Relaxed crystal structures

Na2Ba2Te2O9 (P63/mmc), relaxed in r2SCAN:
{"group": "P6_3/mmc", "cell": {"a": 5.924, "c": 14.632}, "sites": [["Na", "2a", 0, 0, 0], ["Na", "2b", 0, 0, 0.25], ["Ba", "4f", "1/3", "2/3", 0.9113], ["Te", "4f", "1/3", "2/3", 0.1536], ["O", "6h", 0.4758, 0.9516, 0.25], ["O", "12k", 0.1781, 0.3562, 0.089]]}
